Relaxed crystal structures

LuMg3N3 (P63/mmc), relaxed in r2SCAN:
{"group": "P6_3/mmc", "cell": {"a": 3.423, "c": 17.545}, "sites": [["Lu", "2a", 0, 0, 0], ["Mg", "4f", "1/3", "2/3", 0.132], ["Mg", "2d", "1/3", "2/3", 0.75], ["N", "4f", "1/3", "2/3", 0.5775], ["N", "2c", "1/3", "2/3", 0.25]]}

LuMg3N3 (R-3), relaxed in r2SCAN:
{"group": "R-3", "cell": {"a": 6.101, "c": 16.791}, "sites": [["Lu", "6c", 0, 0, 0.3257], ["Mg", "18f", 0.3832, 0.0308, 0.2184], ["N", "18f", 0.3734, 0.012, 0.0867]]}

MgSc3N3 (Pm-3m), relaxed in PBE:
{"group": "Pm-3m", "cell": {"a": 4.487}, "sites": [["Mg", "1a", 0, 0, 0], ["Sc", "3c", 0, 0.5, 0.5], ["N", "3d", 0.5, 0, 0]]}

YMg3N3 (R-3m), relaxed in r2SCAN:
{"group": "R-3m", "cell": {"a": 3.462, "c": 53.133}, "sites": [["Y", "6c", 0, 0, 0.3067], ["Mg", "6c", 0, 0, 0.071], ["Mg", "6c", 0, 0, 0.4432], ["Mg", "6c", 0, 0, 0.1486], ["N", "3a", 0, 0, 0], ["N", "6c", 0, 0, 0.3865], ["N", "6c", 0, 0, 0.1099], ["N", "3b", 0, 0, 0.5]]}

Mn3ScN3 (Cmcm), relaxed in r2SCAN:
{"group": "Cmcm", "cell": {"a": 3.229, "b": 5.467, "c": 18.025}, "sites": [["Mn", "4c", 0, 0.2838, 0.25], ["Mn", "8f", 0, 0.3389, 0.6301], ["Sc", "4a", 0, 0, 0], ["N", "4c", 0, 0.6211, 0.25], ["N", "8f", 0, 0.3334, 0.0712]]}
